Relaxed surfaces of Nd5Se4 (R-3m)

Miller indices refer to the conventional cell with roughly a = 4.2 Å, c = 51.5 Å. A slab's termination, or an adsorbate's site, needn't be the most stable one. Unless it was free, the lattice is the bulk crystal's, which may come from another functional.

A (0001) slab (Nd5Se4), relaxed in RPBE:
9
Lattice="4.1824 0 0 -2.0912 3.6221 0 0 0 29.8527" pbc="T T F"
Nd 0 0 7.839
Se 0 2.415 9.543
Nd 2.091 1.207 11.285
Se 0 0 13.118
Nd 0 2.415 14.926
Se 2.091 1.207 16.735
Nd 0 0 18.567
Se 0 2.415 20.31
Nd 2.091 1.207 22.014

A (0001) slab with S added as an adsorbate (Nd15SSe12), relaxed in RPBE with the first 15 atoms held:
28
Lattice="0 7.2442 0 -6.2736 3.6221 0 0 0 29.8527" pbc="T T F"
Nd 0 0 6.589
Nd -2.091 3.622 6.589
Nd -4.182 7.244 6.589
Se -4.182 2.415 8.293
Se 0 2.415 8.293
Se -2.091 6.037 8.293
Nd -2.091 1.207 10.035
Nd -4.182 4.829 10.035
Nd 0 4.829 10.035
Se 0 0 11.868
Se -2.091 3.622 11.868
Se -4.182 7.244 11.868
Nd -4.182 2.415 13.676
Nd 0 2.415 13.676
Nd -2.091 6.037 13.676
Se -2.082 1.202 15.466
Se -4.192 4.824 15.466
Se 0 4.84 15.466
Nd -2.091 3.622 17.239
Nd -4.183 7.244 17.239
Nd 0 0 17.304
Se -4.162 2.403 19.056
Se 0 2.438 19.056
Se -2.112 6.025 19.056
Nd -1.975 1.14 20.835
Nd -4.299 4.762 20.835
Nd 0 4.964 20.835
S 0 0 22.429

A (0001) slab with S added as an adsorbate (Nd15SSe12), relaxed in RPBE with the first 15 atoms held:
28
Lattice="0 7.2442 0 -6.2736 3.6221 0 0 0 29.8527" pbc="T T F"
Nd 0 0 6.589
Nd -2.091 3.622 6.589
Nd -4.182 7.244 6.589
Se -4.182 2.415 8.293
Se 0 2.415 8.293
Se -2.091 6.037 8.293
Nd -2.091 1.207 10.035
Nd -4.182 4.829 10.035
Nd 0 4.829 10.035
Se 0 0 11.868
Se -2.091 3.622 11.868
Se -4.182 7.244 11.868
Nd -4.182 2.415 13.676
Nd 0 2.415 13.676
Nd -2.091 6.037 13.676
Se -2.07 1.22 15.482
Se -4.204 4.842 15.482
Se 0 4.805 15.482
Nd -2.152 3.657 17.299
Nd 0 7.174 17.299
Nd -4.122 7.279 17.299
Se 0 2.415 18.921
Se -4.182 2.415 19.117
Se -2.091 6.037 19.117
Nd -1.957 1.285 20.848
Nd 0 4.675 20.848
Nd -4.316 4.907 20.848
S 0 2.415 22.486
